Relaxed structures from a DFT study of H2O adsorbed on Ir(111), with a quarter layer of O in fcc hollows (2×2)

They can include metastable forms and reference structures, such as a clean host or a free molecule. Learned potentials proposed many of the starting structures, and made any amorphous part.

A slab (H2Ir64O5), relaxed in r2SCAN+rVV10 with the first 32 atoms held:
71
Lattice="10.8437 0 0 -5.4218 9.3909 0 0 0 25" pbc="T T F"
Ir 0 1.565 5
Ir 2.711 1.565 5
Ir 5.422 1.565 5
Ir 8.133 1.565 5
Ir -1.355 3.913 5
Ir 1.355 3.913 5
Ir 4.066 3.913 5
Ir 6.777 3.913 5
Ir -2.711 6.261 5
Ir 0 6.261 5
Ir 2.711 6.261 5
Ir 5.422 6.261 5
Ir -4.066 8.608 5
Ir -1.355 8.608 5
Ir 1.355 8.608 5
Ir 4.066 8.608 5
Ir 1.355 0.783 7.213
Ir 4.066 0.783 7.213
Ir 6.777 0.783 7.213
Ir 9.488 0.783 7.213
Ir 0 3.13 7.213
Ir 2.711 3.13 7.213
Ir 5.422 3.13 7.213
Ir 8.133 3.13 7.213
Ir -1.355 5.478 7.213
Ir 1.355 5.478 7.213
Ir 4.066 5.478 7.213
Ir 6.777 5.478 7.213
Ir -2.711 7.826 7.213
Ir 0 7.826 7.213
Ir 2.711 7.826 7.213
Ir 5.422 7.826 7.213
Ir -1.351 2.348 9.382
Ir 1.36 2.343 9.398
Ir 6.78 2.346 9.408
Ir 4.071 2.351 9.38
Ir -2.703 4.689 9.374
Ir 0.001 4.691 9.383
Ir 2.718 4.691 9.38
Ir 5.421 4.69 9.379
Ir -4.063 7.047 9.396
Ir -1.353 7.042 9.398
Ir 1.36 7.044 9.383
Ir 4.072 7.041 9.398
Ir -5.409 9.383 9.397
Ir -2.712 9.386 9.396
Ir 0.009 9.387 9.375
Ir 2.713 9.387 9.382
Ir 0.054 1.612 11.629
Ir 2.656 1.61 11.623
Ir 5.469 1.593 11.635
Ir 8.071 1.601 11.639
Ir -1.356 3.912 11.559
Ir 1.356 3.851 11.631
Ir 4.07 3.911 11.561
Ir 6.777 3.859 11.635
Ir -2.643 6.276 11.616
Ir -0.052 6.291 11.634
Ir 2.765 6.291 11.632
Ir 5.355 6.285 11.622
Ir -1.335 8.543 11.617
Ir 4.053 8.538 11.629
Ir -4.062 8.607 11.602
Ir 1.357 8.61 11.559
O 9.493 0.78 12.829
O 1.357 5.476 12.841
O 4.044 0.769 12.859
O 6.777 5.507 12.859
O -4 8.555 13.829
H -3.942 7.613 14.053
H -3.148 8.947 14.077

A slab (H2Ir64O5), relaxed in r2SCAN+rVV10 with the first 32 atoms held:
71
Lattice="10.8437 0 0 -5.4218 9.3909 0 0 0 25" pbc="T T F"
Ir 0 1.565 5
Ir 2.711 1.565 5
Ir 5.422 1.565 5
Ir 8.133 1.565 5
Ir -1.355 3.913 5
Ir 1.355 3.913 5
Ir 4.066 3.913 5
Ir 6.777 3.913 5
Ir -2.711 6.261 5
Ir 0 6.261 5
Ir 2.711 6.261 5
Ir 5.422 6.261 5
Ir -4.066 8.608 5
Ir -1.355 8.608 5
Ir 1.355 8.608 5
Ir 4.066 8.608 5
Ir 1.355 0.783 7.213
Ir 4.066 0.783 7.213
Ir 6.777 0.783 7.213
Ir 9.488 0.783 7.213
Ir 0 3.13 7.213
Ir 2.711 3.13 7.213
Ir 5.422 3.13 7.213
Ir 8.133 3.13 7.213
Ir -1.355 5.478 7.213
Ir 1.355 5.478 7.213
Ir 4.066 5.478 7.213
Ir 6.777 5.478 7.213
Ir -2.711 7.826 7.213
Ir 0 7.826 7.213
Ir 2.711 7.826 7.213
Ir 5.422 7.826 7.213
Ir 2.708 0 9.372
Ir -1.353 2.349 9.382
Ir 1.359 2.347 9.395
Ir 6.779 2.346 9.401
Ir 4.072 2.35 9.381
Ir -2.701 4.691 9.378
Ir 0.001 4.7 9.407
Ir 2.717 4.692 9.38
Ir 5.422 4.69 9.381
Ir -4.066 7.045 9.374
Ir -1.355 7.044 9.403
Ir 1.354 7.041 9.403
Ir 4.069 7.041 9.394
Ir -5.417 9.388 9.375
Ir 0.009 9.385 9.376
Ir 2.712 9.388 9.38
Ir 0.057 1.594 11.631
Ir 2.661 1.585 11.63
Ir 5.475 1.594 11.634
Ir 8.068 1.601 11.636
Ir 1.366 3.8 11.63
Ir 6.777 3.848 11.635
Ir -1.357 3.91 11.559
Ir 4.069 3.911 11.56
Ir -2.682 6.294 11.615
Ir 2.811 6.308 11.628
Ir 5.375 6.296 11.63
Ir 4.069 8.545 11.631
Ir -4.069 8.61 11.555
Ir -1.371 8.569 11.609
Ir 1.356 8.61 11.558
Ir -0.098 6.313 11.698
O 9.49 0.781 12.833
O 1.41 5.446 12.774
O 6.772 5.476 12.845
O 4.065 0.785 12.858
O -0.542 6.564 14.165
H -0.624 7.514 14.321
H 0.351 6.322 14.448

A slab (H2Ir64O5), relaxed in rev-vdW-DF2 with the first 32 atoms held:
71
Lattice="10.9141 0 0 -5.4571 9.4519 0 0 0 25.1625" pbc="T T F"
Ir 0 1.575 5.032
Ir 2.729 1.575 5.032
Ir 5.457 1.575 5.032
Ir 8.186 1.575 5.032
Ir -1.364 3.938 5.032
Ir 1.364 3.938 5.032
Ir 4.092 3.938 5.032
Ir 6.821 3.938 5.032
Ir -2.729 6.302 5.032
Ir 0 6.302 5.032
Ir 2.729 6.302 5.032
Ir 5.457 6.302 5.032
Ir -4.092 8.664 5.032
Ir -1.364 8.664 5.032
Ir 1.364 8.664 5.032
Ir 4.092 8.664 5.032
Ir 1.364 0.788 7.26
Ir 4.092 0.788 7.26
Ir 6.821 0.788 7.26
Ir 9.55 0.788 7.26
Ir 0 3.15 7.26
Ir 2.729 3.15 7.26
Ir 5.457 3.15 7.26
Ir 8.186 3.15 7.26
Ir -1.364 5.514 7.26
Ir 1.364 5.514 7.26
Ir 4.092 5.514 7.26
Ir 6.821 5.514 7.26
Ir -2.729 7.877 7.26
Ir 0 7.877 7.26
Ir 2.729 7.877 7.26
Ir 5.457 7.877 7.26
Ir 4.096 2.363 9.444
Ir 2.735 4.722 9.438
Ir 5.457 4.722 9.443
Ir -4.091 7.091 9.44
Ir 1.369 7.092 9.44
Ir -5.452 9.449 9.439
Ir -2.728 9.45 9.444
Ir 0.006 9.449 9.442
Ir 2.729 9.448 9.442
Ir -1.362 2.372 9.466
Ir 1.366 2.363 9.466
Ir 6.825 2.363 9.465
Ir -2.72 4.722 9.45
Ir -0.003 4.722 9.457
Ir -1.361 7.086 9.464
Ir 4.097 7.085 9.475
Ir 4.094 3.938 11.634
Ir -4.093 8.662 11.634
Ir 1.368 8.661 11.635
Ir 0.059 1.593 11.7
Ir 2.677 1.605 11.708
Ir 5.507 1.603 11.704
Ir 8.124 1.596 11.701
Ir -1.362 3.939 11.676
Ir 1.378 3.878 11.694
Ir 6.807 3.874 11.695
Ir -0.045 6.347 11.689
Ir 2.772 6.324 11.706
Ir 5.413 6.325 11.707
Ir -2.684 6.351 11.689
Ir -1.363 8.61 11.703
Ir 4.094 8.602 11.709
O 4.094 0.788 12.934
O 9.549 0.792 12.928
O 1.34 5.501 12.952
O 6.848 5.499 12.951
O -1.37 4.031 13.934
H -2.155 4.571 14.165
H -0.588 4.572 14.171

A slab (H2Ir64O5), relaxed in vdW-DF2 with the first 32 atoms held:
71
Lattice="11.2731 0 0 -5.6365 9.7628 0 0 0 25.99" pbc="T T F"
Ir 0 1.627 5.198
Ir 2.818 1.627 5.198
Ir 5.637 1.627 5.198
Ir 8.455 1.627 5.198
Ir -1.409 4.068 5.198
Ir 1.409 4.068 5.198
Ir 4.227 4.068 5.198
Ir 7.045 4.068 5.198
Ir -2.818 6.509 5.198
Ir 0 6.509 5.198
Ir 2.818 6.509 5.198
Ir 5.637 6.509 5.198
Ir -4.227 8.949 5.198
Ir -1.409 8.949 5.198
Ir 1.409 8.949 5.198
Ir 4.227 8.949 5.198
Ir 1.409 0.814 7.499
Ir 4.227 0.814 7.499
Ir 7.045 0.814 7.499
Ir 9.864 0.814 7.499
Ir 0 3.254 7.499
Ir 2.818 3.254 7.499
Ir 5.637 3.254 7.499
Ir 8.455 3.254 7.499
Ir -1.409 5.695 7.499
Ir 1.409 5.695 7.499
Ir 4.227 5.695 7.499
Ir 7.045 5.695 7.499
Ir -2.818 8.136 7.499
Ir 0 8.136 7.499
Ir 2.818 8.136 7.499
Ir 5.637 8.136 7.499
Ir 4.229 2.44 9.743
Ir 2.826 4.877 9.737
Ir 5.637 4.879 9.743
Ir -4.226 7.323 9.742
Ir 1.412 7.324 9.741
Ir -5.63 9.759 9.74
Ir -2.818 9.761 9.744
Ir 0.008 9.758 9.74
Ir 2.819 9.76 9.743
Ir -1.408 2.449 9.768
Ir 1.408 2.442 9.768
Ir 7.046 2.442 9.768
Ir -2.808 4.877 9.752
Ir -0.003 4.879 9.76
Ir -1.409 7.321 9.765
Ir 4.229 7.32 9.775
Ir -1.406 4.066 12.043
Ir 4.23 4.066 12.004
Ir -4.227 8.946 12.004
Ir 1.415 8.945 12.005
Ir 0.108 1.672 12.104
Ir 2.729 1.68 12.113
Ir 5.718 1.674 12.11
Ir 8.34 1.677 12.105
Ir 1.426 3.959 12.101
Ir 7.029 3.957 12.102
Ir -2.731 6.582 12.097
Ir -0.093 6.583 12.096
Ir 2.907 6.553 12.118
Ir 5.541 6.558 12.118
Ir 4.228 8.83 12.116
Ir -1.408 8.856 12.108
O 9.861 0.819 13.225
O 4.226 0.813 13.268
O 1.386 5.687 13.264
O 7.066 5.686 13.262
O -1.411 4.134 14.466
H -2.187 4.663 14.73
H -0.631 4.655 14.735

A slab (H2Ir64O5), relaxed in RPBE with the first 32 atoms held:
71
Lattice="10.9911 0 0 -5.4956 9.5186 0 0 0 25.34" pbc="T T F"
Ir 0 1.586 5.068
Ir 2.748 1.586 5.068
Ir 5.496 1.586 5.068
Ir 8.244 1.586 5.068
Ir -1.373 3.966 5.068
Ir 1.373 3.966 5.068
Ir 4.121 3.966 5.068
Ir 6.869 3.966 5.068
Ir -2.748 6.346 5.068
Ir 0 6.346 5.068
Ir 2.748 6.346 5.068
Ir 5.496 6.346 5.068
Ir -4.121 8.725 5.068
Ir -1.373 8.725 5.068
Ir 1.373 8.725 5.068
Ir 4.121 8.725 5.068
Ir 1.373 0.794 7.311
Ir 4.121 0.794 7.311
Ir 6.869 0.794 7.311
Ir 9.617 0.794 7.311
Ir 0 3.173 7.311
Ir 2.748 3.173 7.311
Ir 5.496 3.173 7.311
Ir 8.244 3.173 7.311
Ir -1.373 5.553 7.311
Ir 1.373 5.553 7.311
Ir 4.121 5.553 7.311
Ir 6.869 5.553 7.311
Ir -2.748 7.932 7.311
Ir 0 7.932 7.311
Ir 2.748 7.932 7.311
Ir 5.496 7.932 7.311
Ir -1.371 2.389 9.528
Ir 1.376 2.379 9.531
Ir 4.125 2.38 9.507
Ir 6.874 2.379 9.531
Ir -2.738 4.754 9.515
Ir -0.003 4.755 9.522
Ir 2.755 4.755 9.501
Ir 5.496 4.755 9.505
Ir -4.119 7.141 9.504
Ir -1.37 7.135 9.53
Ir 1.378 7.142 9.503
Ir 4.126 7.135 9.537
Ir -5.489 9.516 9.502
Ir -2.747 9.516 9.507
Ir 0.007 9.515 9.504
Ir 2.748 9.514 9.505
Ir 4.123 3.966 11.709
Ir -4.121 8.723 11.709
Ir 1.377 8.723 11.71
Ir 0.061 1.605 11.782
Ir 2.695 1.616 11.79
Ir 5.547 1.614 11.787
Ir 8.18 1.608 11.783
Ir 1.388 3.904 11.776
Ir 6.855 3.901 11.777
Ir -1.372 3.966 11.76
Ir -2.702 6.394 11.773
Ir -0.047 6.391 11.773
Ir 2.796 6.371 11.787
Ir 5.446 6.373 11.788
Ir -1.373 8.669 11.786
Ir 4.123 8.661 11.79
O 4.122 0.793 13.027
O 9.616 0.794 13.017
O 1.358 5.544 13.04
O 6.885 5.544 13.038
O -1.385 4.034 14.13
H -2.158 4.591 14.342
H -0.608 4.578 14.357
